Relaxed structures from a DFT study of these cases:
- Sn on Ga's site with added H near the interface of amorphous SiO2 on amorphous InGaZnO4
- Sn on Ga's site near the interface of amorphous SiO2 on amorphous InGaZnO4

They can include metastable forms and reference structures, such as a clean host or a free molecule. Learned potentials proposed many of the starting structures, and made any amorphous part.

A periodic cell (Ga19HIn20O150Si35SnZn20, charge +2), relaxed in HSE06:
246
Lattice="11 0 0 0 11 0 0 0 26.3236" pbc="T T T"
O 4.736 10.313 0.045
Si 9.323 10.096 0.091
O 7.632 9.992 0.173
O 6.725 1.92 0.427
O 9.787 0.553 0.451
Zn 8.858 2.148 0.532
O 1.554 7.501 0.508
O 4.651 3.779 0.576
Zn 0.447 5.819 0.552
Ga 6.269 0.175 0.683
O 2.139 2.506 0.697
O 2.099 10.435 0.788
In 5.401 5.823 0.907
O 9.542 6.042 1
O 6.656 7.477 1.119
O 10 9.046 1.156
Zn 3.006 3.887 1.913
In 8.626 7.604 1.859
Ga 0.904 8.752 1.866
In 1.861 1.017 2.143
O 9.096 3.223 2.128
O 1.068 4.76 2.179
O 6.013 10.834 2.45
Zn 4.555 9.435 2.621
O 4.303 5.452 2.664
Ga 10.705 3.641 2.839
O 2.67 8.494 2.819
O 10.963 7.518 3.087
O 0.7 10.297 3.096
O 6.007 2.893 3.199
Zn 7.851 2.491 3.338
O 3.463 10.965 3.31
O 0.503 2.076 3.375
O 3.15 2.558 3.372
O 8.158 8.582 3.637
Zn 3.64 7.032 3.708
Ga 5.525 4.555 3.78
Zn 0.812 5.938 3.843
Zn 7.378 10.33 3.782
In 4.981 1.257 3.937
O 6.988 5.663 3.901
Ga 2.199 9.876 4.118
O 8.528 0.874 4.181
O 5.105 8.285 4.186
O 10.329 4.571 4.466
In 10.599 0.633 4.601
Zn 6.816 7.46 4.768
In 9.949 8.185 4.765
O 2.393 6.197 4.953
Ga 2.449 2.234 5.052
O 6.15 10.98 5.215
In 8.395 4.988 5.309
O 1.686 0.576 5.368
O 4.728 4.626 5.446
O 7.263 3.241 5.651
O 2.572 9.058 5.688
O 10.485 9.879 5.717
O 4.151 1.92 5.826
O 8.584 6.992 5.834
Zn 5.035 9.409 5.853
O 0.19 7.068 6.145
O 1.786 3.593 6.151
Ga 3.088 4.95 6.249
In 7.86 1.26 6.273
O 10.049 1.868 6.271
Zn 10.807 3.663 6.264
Ga 1.923 7.536 6.475
Ga 5.61 3.554 6.704
O 6.155 7.996 6.823
In 1.888 10.504 7.201
O 9.382 4.821 7.272
O 3.147 6.429 7.407
Ga 4.39 1.004 7.487
O 6.025 1.835 7.524
Ga 9.978 6.656 7.492
O 4.216 10.175 7.484
O 8.036 10.528 7.468
Zn 9.911 9.88 7.557
O 6.425 4.96 7.726
Ga 7.449 8.796 7.842
O 3.884 3.905 7.879
Zn 5.242 6.628 7.911
O 2.683 1.245 8.178
O 1.646 8.622 8.198
Zn 10.299 1.678 8.283
O 9.164 8.149 8.274
O 8.412 2.261 8.383
O 0.228 10.969 8.436
Ga 2.353 3.002 8.504
Ga 7.911 4.083 8.498
O 0.524 3.244 8.734
O 0.356 6.144 8.776
Ga 6.727 1.435 9.238
In 2.27 6.948 9.388
O 4.393 7.603 9.48
O 6.785 9.052 9.563
In 4.694 9.629 9.556
O 4.978 0.697 9.673
Ga 10.753 4.664 9.655
O 6.547 3.255 9.836
Zn 4.81 4.152 9.816
O 8.906 4.806 9.917
Zn 0.909 9.614 9.921
O 3.106 3.039 10.28
O 3.45 5.598 10.638
O 7.63 0.677 10.658
In 8.358 9.706 10.704
O 2.848 10.101 10.736
O 6.296 5.9 10.806
O 10.329 10.261 10.899
In 3.209 1.109 10.98
O 1.374 7.957 11.086
Ga 4.799 6.771 11.232
Ga 8.013 5.735 11.317
O 9.82 2.362 11.445
In 7.794 2.638 11.45
O 0.449 4.907 11.359
Zn 2.306 4.28 11.553
O 9.04 7.182 11.727
Ga 10.688 0.813 11.861
O 1.373 1.497 12.034
O 4.699 8.496 12.052
In 0.153 6.846 12.371
O 6.029 2.597 12.525
Zn 10.282 3.861 12.649
O 8.144 4.382 12.61
In 2.601 8.885 12.649
O 7.63 9.502 12.682
O 3.757 1.301 13.044
O 4.519 5.981 13.246
O 10.018 0.043 13.473
O 2.522 4.21 13.483
O 2.126 6.876 13.454
Zn 8.627 7.973 13.481
Sn 5.788 9.249 13.537
O 6.061 0.21 13.632
Si 5.243 1.644 13.578
Zn 8.062 0.231 13.671
O 10.471 8.387 13.729
O 10.329 5.527 13.773
O 1.441 10.115 13.812
H 5.288 5.839 13.867
In 1.974 2.117 13.985
Si 3.056 5.664 14.014
O 10.931 2.745 14.176
Si 10.912 9.861 14.216
O 8.334 2.04 14.278
In 6.939 3.671 14.331
O 6.923 7.991 14.591
O 4.099 9.245 14.59
O 5.365 2.463 14.93
O 6.369 5.494 14.964
Si 9.66 2.507 15.122
Si 9.862 5.442 15.294
O 9.099 4.003 15.577
O 3.364 5.666 15.595
O 8.732 6.572 15.597
Si 7.115 6.734 15.637
O 10.423 9.998 15.763
O 2.217 1.997 15.943
O 0.14 5.578 16.219
Si 4.135 9.722 16.176
O 9.955 1.526 16.345
O 5.492 10.601 16.282
O 2.827 10.525 16.605
O 8.002 10.831 16.556
Si 9.614 10.986 16.751
O 4.528 3.798 17.082
Si 3.581 5.09 17.105
O 6.618 7.102 17.097
O 4.348 8.454 17.119
Si 2.531 1.037 17.169
Si 6.591 0.212 17.299
O 6.385 1.808 17.46
O 2.115 4.816 17.736
Si 0.627 5.448 17.742
O 3.846 1.47 18.019
Si 5.029 2.56 17.983
Si 5.276 7.435 17.951
O 4.364 6.125 18.075
O 1.317 1.002 18.223
O 0.632 6.959 18.314
O 10.046 10.709 18.263
O 10.582 4.518 18.543
O 6.496 10.525 18.75
Si 0.011 0.715 19.105
O 10.11 2.036 19.338
O 5.827 8.06 19.335
O 5.393 3.114 19.456
O 2.637 8.098 19.635
Si 10.348 3.549 19.817
Si 1.191 7.382 19.76
Si 5.911 9.588 19.924
O 4.38 9.929 20.33
O 0.423 0.056 20.501
O 3.141 4.013 20.458
O 0.21 8.421 20.51
O 1.357 6.026 20.604
O 0.672 3.515 20.723
Si 4.717 3.849 20.71
O 9.098 4.086 20.704
O 5.295 5.349 20.908
Si 3.37 8.809 20.899
Si 1.795 4.572 21.123
O 6.763 9.77 21.266
Si 0.673 9.727 21.366
O 4.091 7.645 21.769
O 2.233 9.554 21.764
O 4.954 2.991 22.052
Si 5.048 6.395 22.111
Si 8.815 3.968 22.29
O 6.505 6.964 22.454
O 7.528 3.051 22.562
O 1.948 4.717 22.713
O 10.859 9.831 22.73
O 8.929 8.051 22.843
Si 6.785 10.371 22.787
O 6.096 0.828 22.875
Si 6.109 2.422 23.015
O 10.159 3.423 22.992
O 8.564 5.419 23.017
O 8.363 10.617 23.095
Si 7.892 6.89 23.227
O 4.4 5.561 23.366
Si 9.461 9.486 23.406
O 6.12 9.38 23.85
Si 2.946 5.054 23.914
O 5.77 2.864 24.539
Si 10.57 3.455 24.557
O 2.382 6.331 24.749
O 0.731 2.364 24.801
O 2.983 3.687 24.795
O 7.625 6.934 24.836
O 9.708 9.438 24.992
O 2.972 0.918 25.101
O 2.831 9.084 25.057
O 10.893 4.939 25.164
O 9.131 3.193 25.298
Si 2.236 2.363 25.402
In 8.709 5.272 25.642
In 6.212 8.449 25.619
Si 2.759 7.583 25.703
Si 3.142 10.476 25.868
Si 5.949 3.229 26.096
O 4.312 7.306 26.193
O 6.872 4.57 26.308

A periodic cell (Ga19HIn20O150Si35SnZn20), relaxed in HSE06:
246
Lattice="11 0 0 0 11 0 0 0 26.3236" pbc="T T T"
Si 9.297 10.104 0.078
O 7.608 10.001 0.166
O 9.749 0.573 0.389
O 6.701 1.93 0.41
O 1.536 7.529 0.516
Zn 8.831 2.168 0.579
O 4.631 3.8 0.553
Zn 0.434 5.834 0.565
Ga 6.254 0.19 0.702
O 2.154 2.532 0.705
O 2.143 10.485 0.811
In 5.375 5.836 0.916
O 9.531 6.082 0.981
O 6.633 7.486 1.105
O 9.979 9.07 1.153
In 8.603 7.618 1.867
Ga 0.896 8.748 1.918
Zn 2.986 3.901 1.968
O 9.031 3.284 2.13
In 1.9 1.045 2.179
O 1.047 4.777 2.172
O 6.007 10.813 2.457
O 4.282 5.454 2.668
Zn 4.578 9.428 2.713
Ga 10.664 3.662 2.824
O 2.674 8.502 2.841
O 10.938 7.535 3.105
O 0.708 10.287 3.124
O 5.943 2.884 3.157
O 0.418 2.053 3.26
O 3.106 2.533 3.405
Zn 7.818 2.6 3.43
O 3.488 10.965 3.365
O 8.126 8.579 3.624
Ga 5.526 4.553 3.785
Zn 3.629 7.033 3.751
Zn 7.423 10.355 3.777
O 6.975 5.678 3.892
Zn 0.789 5.947 3.87
In 5.008 1.252 4.021
O 8.52 0.924 4.142
Ga 2.208 9.892 4.157
O 5.089 8.276 4.258
O 10.292 4.624 4.421
In 10.596 0.657 4.577
Zn 6.812 7.467 4.813
In 9.913 8.21 4.787
O 2.37 6.213 4.961
Ga 2.483 2.205 5.132
O 6.213 10.95 5.234
O 1.654 0.562 5.402
O 4.728 4.603 5.432
In 8.358 5.009 5.366
O 7.29 3.225 5.519
O 2.524 9.069 5.721
O 10.096 9.986 5.703
O 8.561 7.002 5.834
O 4.145 1.826 5.902
Zn 5.073 9.421 5.935
O 1.751 3.635 6.027
O 10.103 1.927 6.204
Zn 10.819 3.733 6.194
O 0.17 7.145 6.162
In 7.924 1.286 6.251
Ga 3.077 4.951 6.252
Ga 1.912 7.551 6.532
Ga 5.581 3.563 6.759
O 6.189 8.015 6.888
O 9.45 4.84 7.26
In 2.029 10.537 7.288
O 3.117 6.434 7.419
O 6.117 1.884 7.49
Ga 9.985 6.688 7.526
O 4.209 10.169 7.524
O 6.543 4.948 7.644
Zn 9.883 9.982 7.623
Ga 4.516 0.983 7.689
O 3.871 3.936 7.749
O 7.889 10.682 7.737
Zn 5.291 6.558 7.96
Ga 7.428 8.84 7.96
Zn 10.48 1.775 8.216
O 9.176 8.226 8.238
O 1.65 8.639 8.237
O 8.571 2.242 8.286
O 0.29 0.025 8.364
O 2.783 1.3 8.366
Ga 7.945 4.017 8.534
Ga 2.526 3.095 8.656
O 0.678 3.307 8.819
O 0.338 6.2 8.813
Ga 7.039 1.209 9.116
In 2.276 6.986 9.439
O 4.454 7.544 9.464
O 5.172 0.625 9.578
Ga 10.767 4.699 9.681
O 6.845 8.916 9.704
O 6.777 3.101 9.795
In 4.789 9.564 9.776
O 8.917 4.848 9.896
Zn 0.976 9.624 9.968
O 3.331 3.112 10.399
O 7.779 0.541 10.676
Zn 5.197 3.854 10.65
O 2.888 10.123 10.685
O 3.253 5.744 10.812
O 10.396 10.277 10.849
In 3.187 1.11 10.936
O 6.157 5.662 10.916
In 8.457 9.52 10.88
O 1.384 8.01 11.158
Ga 7.955 5.655 11.338
Ga 4.732 6.77 11.261
O 9.822 2.395 11.411
O 0.42 4.91 11.405
In 7.788 2.443 11.547
Zn 2.276 4.287 11.61
O 9.013 7.118 11.62
Ga 10.681 0.831 11.821
O 1.361 1.564 11.94
O 4.652 8.479 12.054
O 5.772 2.588 12.161
In 0.167 6.85 12.389
O 8.051 4.286 12.63
Zn 10.232 3.875 12.657
In 2.632 8.881 12.782
O 7.781 9.395 12.81
O 3.682 1.26 13.017
O 4.565 5.891 13.28
O 9.952 0.084 13.421
O 6.041 0.263 13.409
Si 5.209 1.657 13.389
O 2.543 4.177 13.534
O 2.121 6.828 13.515
Zn 8.547 7.729 13.485
Zn 7.973 0.148 13.686
O 10.393 8.358 13.67
O 1.308 10.163 13.736
O 10.233 5.562 13.802
H 5.353 6.177 13.787
Sn 5.811 9.111 13.857
In 1.961 2.056 13.965
Si 3.079 5.633 14.046
O 10.93 2.676 14.1
Si 10.79 9.852 14.135
O 8.292 2.045 14.218
O 7.079 6.718 14.213
In 6.971 3.765 14.463
O 3.728 9.315 14.64
O 5.361 2.557 14.688
Si 9.656 2.443 15.046
Si 9.955 5.39 15.372
O 9.233 3.929 15.587
O 3.405 5.693 15.62
O 10.26 9.93 15.688
Si 7.29 6.398 15.8
O 2.176 1.951 15.942
O 6.668 4.954 16.038
O 8.922 6.47 15.993
O 0.341 5.423 16.166
Si 3.904 9.72 16.193
O 9.904 1.45 16.271
O 5.266 10.641 16.285
O 7.867 10.829 16.493
Si 9.49 10.936 16.68
O 6.619 7.458 16.82
O 2.631 10.492 16.791
O 4.39 3.713 17.057
Si 3.656 5.122 17.112
Si 6.448 0.204 17.228
Si 2.42 1.047 17.222
O 4.218 8.47 17.157
O 6.266 1.8 17.396
Si 0.684 5.411 17.731
Si 5.337 7.516 17.81
O 2.224 4.959 17.862
Si 4.933 2.532 17.98
O 4.6 6.101 17.985
O 3.736 1.458 18.094
O 9.938 10.701 18.203
O 1.178 1.121 18.252
O 0.511 6.92 18.299
O 10.655 4.433 18.512
O 6.427 10.565 18.71
Si 10.873 0.71 19.074
O 5.884 8.075 19.241
O 9.969 2.018 19.383
O 5.336 3.104 19.442
O 2.556 8.015 19.604
Si 1.096 7.33 19.736
Si 10.331 3.524 19.808
Si 5.875 9.585 19.858
O 4.325 9.87 20.242
O 0.295 0.005 20.452
O 3.107 4.014 20.505
O 0.135 8.377 20.498
O 1.249 5.977 20.593
O 0.648 3.447 20.732
Si 4.688 3.84 20.704
O 9.115 4.14 20.703
Si 3.312 8.768 20.824
O 5.277 5.336 20.893
Si 1.736 4.545 21.133
O 6.694 9.795 21.224
Si 0.609 9.698 21.322
O 4.05 7.632 21.719
O 2.182 9.545 21.677
O 4.948 2.983 22.043
Si 5.011 6.391 22.081
Si 8.805 3.982 22.281
O 6.464 6.959 22.439
O 7.526 3.043 22.526
O 1.878 4.738 22.722
O 10.842 9.795 22.718
O 8.894 8.039 22.827
Si 6.762 10.368 22.752
O 6.089 0.831 22.89
Si 6.108 2.428 23.008
O 10.137 3.437 23.006
O 8.522 5.419 23.019
O 8.348 10.606 23.031
Si 7.847 6.891 23.223
O 4.347 5.571 23.336
Si 9.432 9.474 23.386
O 6.125 9.36 23.814
Si 2.897 5.082 23.907
O 5.778 2.899 24.523
Si 10.548 3.471 24.573
O 2.351 6.371 24.739
O 0.716 2.387 24.819
O 2.956 3.718 24.787
O 7.584 6.941 24.828
O 9.662 9.435 24.973
O 2.96 0.95 25.089
O 2.807 9.117 25.066
O 10.875 4.96 25.165
O 9.115 3.208 25.32
Si 2.226 2.393 25.416
In 8.686 5.288 25.648
In 6.181 8.478 25.619
Si 2.735 7.614 25.709
Si 3.147 10.513 25.867
Si 5.935 3.247 26.092
O 4.288 7.323 26.184
O 6.856 4.587 26.313
O 4.755 10.344 26.302

A periodic cell (Ga19HIn20O150Si35SnZn20), relaxed in HSE06:
246
Lattice="11 0 0 0 11 0 0 0 26.3236" pbc="T T T"
O 6.875 4.547 0.014
O 4.761 10.309 0.03
Si 9.317 10.052 0.101
O 7.624 9.947 0.161
O 9.754 0.527 0.397
O 6.718 1.885 0.384
O 1.558 7.482 0.536
Zn 8.86 2.135 0.605
O 4.641 3.755 0.559
Zn 0.439 5.788 0.636
Ga 6.289 0.15 0.707
O 2.173 2.491 0.739
O 2.142 10.443 0.826
In 5.385 5.793 0.905
O 9.53 6.035 1.013
O 6.632 7.455 1.144
O 9.987 9.03 1.194
In 8.611 7.58 1.892
Ga 0.961 8.7 1.942
Zn 3.008 3.866 1.997
In 1.941 0.999 2.217
O 9.091 3.184 2.194
O 1.079 4.724 2.227
O 6.095 10.756 2.466
O 4.352 5.396 2.679
Zn 4.664 9.362 2.721
O 2.761 8.445 2.849
Ga 10.709 3.598 2.904
O 6.034 2.814 3.124
O 0.033 7.461 3.112
O 0.8 10.24 3.139
O 0.493 2.001 3.343
O 3.56 10.927 3.335
O 3.175 2.524 3.461
Zn 7.915 2.463 3.512
O 8.2 8.493 3.693
Ga 5.607 4.478 3.76
Zn 3.709 6.974 3.76
Zn 7.454 10.258 3.835
In 5.092 1.192 3.986
O 7.063 5.574 3.993
Zn 0.835 5.88 3.972
O 8.632 0.75 4.221
Ga 2.303 9.835 4.162
O 5.188 8.193 4.251
O 10.368 4.522 4.522
In 10.7 0.577 4.654
In 10.005 8.12 4.796
Zn 6.879 7.364 4.869
O 2.49 6.125 4.997
Ga 2.631 2.204 5.199
O 6.195 10.862 5.238
O 1.822 0.554 5.411
O 4.818 4.504 5.421
O 7.374 2.985 5.459
In 8.33 4.891 5.564
O 2.745 9.009 5.709
O 10.654 9.791 5.72
O 4.345 1.877 5.923
O 8.672 6.93 5.903
Zn 5.08 9.33 5.95
O 0.296 6.998 6.12
In 7.995 1.151 6.343
O 10.172 1.832 6.298
O 1.948 3.56 6.306
Zn 10.931 3.636 6.261
Ga 3.272 4.965 6.318
Ga 2.016 7.51 6.524
Ga 5.719 3.378 6.649
O 6.233 7.923 6.922
O 9.603 4.731 7.317
In 2.083 10.479 7.254
O 6.845 4.709 7.378
O 8.23 10.4 7.393
O 3.274 6.435 7.464
Ga 10.089 6.6 7.498
O 6.231 1.746 7.617
Zn 10.096 9.769 7.581
O 4.296 10.162 7.587
Ga 4.569 0.977 7.692
O 4.094 3.893 7.889
Ga 7.562 8.756 7.886
O 1.66 8.588 8.147
O 2.808 1.287 8.211
Zn 5.368 6.727 8.22
Zn 10.463 1.651 8.303
O 9.269 8.079 8.309
O 0.376 10.951 8.398
O 8.572 2.124 8.486
Ga 2.456 3.059 8.461
Ga 8.035 3.946 8.579
O 0.625 3.225 8.815
O 0.459 6.125 8.772
Ga 6.913 1.418 9.455
In 2.291 7.014 9.451
Ga 10.78 4.669 9.65
O 4.325 7.766 9.605
O 6.858 9.136 9.57
O 5.093 0.75 9.723
Zn 4.939 4.175 9.777
In 4.747 9.711 9.757
O 6.706 3.244 9.878
O 8.933 4.932 9.892
O 6.141 5.886 9.925
Zn 0.93 9.726 9.953
O 3.195 3.12 10.258
O 3.476 5.697 10.639
O 2.772 10.234 10.669
In 8.417 9.546 10.848
O 10.289 10.404 10.78
O 7.71 0.7 11.001
In 3.124 1.208 10.973
Ga 7.725 5.967 11.008
O 1.299 8.062 11.086
Ga 4.912 6.804 11.248
O 0.525 5.015 11.322
O 9.774 2.603 11.402
Zn 2.406 4.373 11.533
O 8.886 7.352 11.529
Ga 10.552 0.963 11.763
In 7.752 2.849 11.756
O 1.257 1.633 11.973
H 6.341 7.101 11.995
O 4.532 8.721 12.085
O 5.726 2.584 12.311
In 0.068 6.907 12.313
O 7.462 4.808 12.44
Zn 10.616 3.873 12.631
In 2.519 8.942 12.682
O 7.512 9.485 12.765
O 3.605 1.206 13.046
O 4.448 5.769 13.157
O 9.887 0.104 13.322
Zn 7.893 0.379 13.257
O 2.065 6.902 13.431
Si 5.096 1.683 13.514
O 2.344 4.219 13.477
Zn 8.438 7.844 13.467
O 10.147 5.544 13.647
O 10.296 8.434 13.586
Sn 5.677 9.277 13.606
O 5.933 0.276 13.696
In 5.902 4.377 13.84
O 1.284 10.158 13.772
O 8.202 2.203 13.896
Si 3.008 5.668 13.944
In 1.877 2.094 13.982
Si 10.728 9.914 14.087
O 10.834 2.714 14.161
O 6.715 7.864 14.567
O 5.071 2.693 14.735
O 3.969 9.227 14.664
Si 9.409 2.568 14.931
Si 9.739 5.456 15.211
O 9.047 4.037 15.528
O 6.352 5.364 15.524
O 3.304 5.685 15.54
O 8.672 6.663 15.506
O 10.221 10.025 15.631
Si 7.041 6.75 15.741
O 2.128 1.979 15.942
O 0.037 5.636 16.14
O 9.596 1.537 16.151
Si 3.987 9.713 16.231
O 5.315 10.628 16.318
Si 9.416 0.006 16.627
O 7.822 10.731 16.601
O 2.671 10.507 16.672
Si 3.539 5.133 17.046
O 4.367 3.77 17.07
Si 2.431 1.046 17.182
O 6.651 7.372 17.169
O 4.23 8.483 17.218
Si 6.446 0.203 17.311
O 6.268 1.805 17.423
O 2.058 4.929 17.69
Si 0.542 5.482 17.655
O 3.751 1.463 18.038
Si 4.928 2.565 17.957
O 4.409 6.117 18.005
Si 5.246 7.485 17.971
O 9.958 10.773 18.121
O 1.22 1.084 18.242
O 0.514 6.971 18.299
O 10.547 4.517 18.497
O 6.336 10.558 18.789
Si 10.884 0.731 19.038
O 9.995 2.052 19.326
O 5.324 3.131 19.425
O 5.709 8.069 19.415
O 2.541 8.075 19.647
Si 1.091 7.356 19.744
Si 10.3 3.562 19.778
Si 5.797 9.607 19.965
O 0.262 0.006 20.42
O 4.269 9.938 20.394
O 3.09 4.005 20.48
O 0.099 8.377 20.506
O 1.272 6.003 20.593
O 0.624 3.49 20.69
Si 4.673 3.857 20.691
O 9.089 4.12 20.716
O 5.227 5.368 20.888
Si 3.262 8.795 20.913
Si 1.73 4.557 21.118
Si 0.546 9.712 21.321
O 6.678 9.796 21.292
O 2.103 9.547 21.744
O 3.992 7.639 21.793
O 4.961 3 22.026
Si 4.973 6.396 22.105
Si 8.804 3.957 22.298
O 7.535 3.004 22.543
O 6.434 6.947 22.468
O 1.876 4.71 22.712
O 10.747 9.842 22.693
Si 6.703 10.361 22.825
O 6.037 0.829 22.922
O 8.855 8.028 22.852
Si 6.096 2.427 23.011
O 10.144 3.429 23.026
O 8.504 5.397 23.03
Si 7.822 6.864 23.242
O 8.277 10.586 23.164
O 4.335 5.538 23.347
Si 9.39 9.458 23.427
Si 2.883 5.051 23.912
O 6.03 9.349 23.86
O 5.77 2.914 24.521
Si 10.555 3.443 24.597
O 2.341 6.346 24.735
O 2.939 3.692 24.802
O 0.718 2.353 24.85
O 7.57 6.907 24.851
O 9.7 9.374 25.001
O 2.971 0.918 25.118
O 2.823 9.083 25.086
O 10.885 4.928 25.202
O 9.122 3.176 25.342
Si 2.231 2.359 25.445
In 6.174 8.443 25.647
In 8.7 5.261 25.663
Si 2.742 7.575 25.714
Si 3.158 10.477 25.894
Si 5.949 3.211 26.097
O 4.297 7.272 26.18

A periodic cell (Ga19HIn20O150Si35SnZn20, charge +1, net moment 1 μB), relaxed in HSE06:
246
Lattice="11 0 0 0 11 0 0 0 26.3236" pbc="T T T"
O 4.731 10.329 0.016
Si 9.294 10.089 0.084
O 7.603 9.994 0.164
O 9.756 0.556 0.393
O 6.697 1.92 0.422
Zn 0.441 5.823 0.548
O 1.53 7.518 0.512
Zn 8.831 2.147 0.556
O 4.619 3.788 0.573
Ga 6.246 0.179 0.701
O 2.135 2.519 0.703
O 2.106 10.462 0.807
In 5.371 5.827 0.925
O 9.541 6.059 0.995
O 6.646 7.466 1.11
O 9.97 9.06 1.166
In 8.612 7.594 1.883
Ga 0.881 8.75 1.898
Zn 2.986 3.89 1.956
O 9.047 3.275 2.101
In 1.88 1.034 2.168
O 1.057 4.774 2.166
O 6 10.819 2.461
O 4.28 5.453 2.676
Zn 4.558 9.431 2.673
Ga 10.67 3.662 2.81
O 2.651 8.495 2.831
O 10.925 7.534 3.103
O 0.685 10.284 3.13
O 5.95 2.894 3.171
O 0.435 2.066 3.286
O 3.469 10.961 3.349
O 3.116 2.527 3.396
Zn 7.816 2.584 3.369
O 8.115 8.566 3.638
Zn 3.622 7.033 3.732
Ga 5.524 4.56 3.791
Zn 0.793 5.95 3.842
Zn 7.413 10.348 3.769
O 6.976 5.688 3.9
In 4.992 1.254 4.002
O 8.506 0.931 4.12
Ga 2.198 9.878 4.138
O 5.076 8.285 4.226
O 10.29 4.625 4.411
In 10.575 0.654 4.565
Zn 6.795 7.47 4.803
In 9.91 8.218 4.782
O 2.364 6.215 4.961
Ga 2.452 2.2 5.102
O 6.209 10.963 5.233
In 8.366 5.009 5.348
O 1.623 0.559 5.402
O 4.727 4.607 5.441
O 7.274 3.244 5.562
O 2.543 9.078 5.714
O 10.037 10 5.705
O 4.106 1.802 5.89
O 8.578 6.999 5.878
Zn 5.051 9.431 5.886
O 1.739 3.626 6.021
In 7.897 1.281 6.225
O 10.072 1.919 6.209
Zn 10.807 3.719 6.169
Ga 3.068 4.932 6.244
O 0.171 7.185 6.17
Ga 1.928 7.544 6.492
Ga 5.608 3.582 6.757
O 6.16 8.016 6.855
O 9.445 4.824 7.27
In 2.002 10.549 7.263
O 3.121 6.426 7.411
O 6.105 1.887 7.493
Ga 9.95 6.703 7.492
O 4.212 10.186 7.508
Ga 4.489 1.017 7.645
Zn 9.852 9.996 7.614
O 6.533 4.961 7.677
O 3.866 3.92 7.752
O 7.848 10.692 7.763
Zn 5.264 6.546 7.915
Ga 7.409 8.826 7.922
Zn 10.473 1.776 8.205
O 1.691 8.651 8.236
O 8.566 2.235 8.333
O 9.155 8.241 8.28
O 0.273 0.013 8.384
O 2.776 1.282 8.412
Ga 7.952 4.019 8.506
Ga 2.527 3.09 8.667
O 0.682 3.296 8.832
O 0.311 6.22 8.797
Ga 7.028 1.167 9.094
In 2.257 6.956 9.402
O 4.451 7.513 9.472
O 5.152 0.629 9.596
Ga 10.766 4.704 9.64
In 4.741 9.561 9.587
O 6.796 8.89 9.67
O 6.755 3.09 9.795
O 8.911 4.85 9.898
Zn 0.944 9.591 9.898
O 3.347 3.107 10.433
O 7.761 0.517 10.701
Zn 5.198 3.813 10.659
O 2.917 10.06 10.731
O 3.216 5.767 10.841
In 8.444 9.483 10.764
In 3.225 1.073 10.902
O 10.385 10.204 10.872
O 6.156 5.608 11.005
O 1.332 7.988 11.123
Ga 4.737 6.726 11.226
Ga 7.971 5.655 11.319
O 9.88 2.345 11.416
In 7.858 2.47 11.444
O 0.405 4.912 11.378
Zn 2.264 4.287 11.6
O 8.925 7.162 11.739
Ga 10.723 0.773 11.784
O 1.398 1.492 11.966
O 4.712 8.436 12.073
O 5.905 2.609 12.313
In 0.147 6.839 12.378
Zn 10.28 3.842 12.635
O 8.139 4.28 12.592
In 2.6 8.852 12.654
O 7.655 9.446 12.75
O 3.731 1.274 13.018
O 4.471 5.928 13.323
O 10.051 0.052 13.431
O 6.063 0.236 13.524
Si 5.225 1.655 13.468
O 2.458 4.188 13.54
O 2.067 6.866 13.529
Sn 5.79 9.244 13.538
Zn 8.085 0.199 13.561
Zn 8.603 7.899 13.559
O 10.443 8.382 13.711
O 10.253 5.534 13.77
O 1.443 10.099 13.83
In 1.957 2.068 13.949
H 5.227 5.81 13.955
Si 2.998 5.645 14.058
O 8.321 1.998 14.232
O 10.923 2.736 14.171
Si 10.903 9.855 14.19
In 6.983 3.693 14.314
O 4.094 9.247 14.591
O 6.896 7.989 14.677
O 5.403 2.502 14.799
O 6.369 5.474 15.019
Si 9.641 2.469 15.087
Si 9.834 5.41 15.298
O 9.059 3.965 15.549
O 3.303 5.663 15.645
O 8.724 6.548 15.651
Si 7.101 6.718 15.693
O 10.377 9.986 15.732
O 2.22 1.935 15.913
O 0.124 5.498 16.215
Si 4.131 9.703 16.173
O 9.922 1.509 16.329
O 5.467 10.619 16.265
O 2.817 10.476 16.648
O 7.976 10.813 16.59
Si 9.588 10.967 16.736
O 4.501 3.784 17.081
Si 3.548 5.075 17.134
O 4.382 8.432 17.106
Si 2.519 1.004 17.16
O 6.624 7.039 17.173
Si 6.561 0.21 17.297
O 6.359 1.811 17.446
Si 0.6 5.407 17.745
O 2.089 4.779 17.778
O 3.826 1.454 18.017
Si 5.003 2.55 17.984
Si 5.263 7.409 17.977
O 4.329 6.111 18.107
O 1.302 1 18.214
O 10.045 10.685 18.242
O 0.596 6.93 18.294
O 10.546 4.493 18.552
O 6.432 10.529 18.75
Si 0 0.693 19.091
O 10.093 2.007 19.34
O 5.79 8.057 19.362
O 5.362 3.098 19.46
O 2.595 8.088 19.618
Si 1.152 7.363 19.739
Si 10.323 3.519 19.825
Si 5.863 9.592 19.931
O 4.33 9.921 20.336
O 0.411 0.027 20.484
O 3.115 3.997 20.475
O 0.168 8.396 20.491
O 1.325 6.008 20.583
O 0.647 3.499 20.731
Si 4.691 3.83 20.72
O 9.067 4.047 20.706
O 5.274 5.329 20.91
Si 3.329 8.786 20.891
Si 1.765 4.564 21.128
O 6.721 9.789 21.266
Si 0.634 9.698 21.356
O 4.054 7.62 21.749
O 2.188 9.511 21.766
O 4.931 2.969 22.055
Si 5.021 6.381 22.107
Si 8.786 3.947 22.295
O 6.474 6.956 22.445
O 7.502 3.027 22.567
O 1.911 4.739 22.713
O 10.815 9.814 22.715
O 8.894 8.036 22.831
Si 6.751 10.361 22.799
O 6.062 0.817 22.912
Si 6.082 2.412 23.035
O 10.132 3.412 22.999
O 8.53 5.407 22.988
O 8.331 10.603 23.098
Si 7.861 6.873 23.223
O 4.369 5.555 23.362
Si 9.424 9.466 23.407
O 6.093 9.347 23.84
Si 2.912 5.068 23.919
O 5.741 2.88 24.545
Si 10.542 3.457 24.567
O 2.357 6.353 24.747
O 0.708 2.371 24.811
O 2.95 3.699 24.79
O 7.598 6.915 24.828
O 9.675 9.406 24.989
O 2.95 0.931 25.096
O 2.805 9.101 25.066
O 10.869 4.945 25.157
O 9.105 3.197 25.308
Si 2.215 2.375 25.414
In 6.19 8.451 25.632
In 8.683 5.269 25.67
Si 2.736 7.601 25.713
Si 3.131 10.495 25.875
Si 5.921 3.234 26.109
O 4.288 7.314 26.196
O 6.844 4.573 26.32
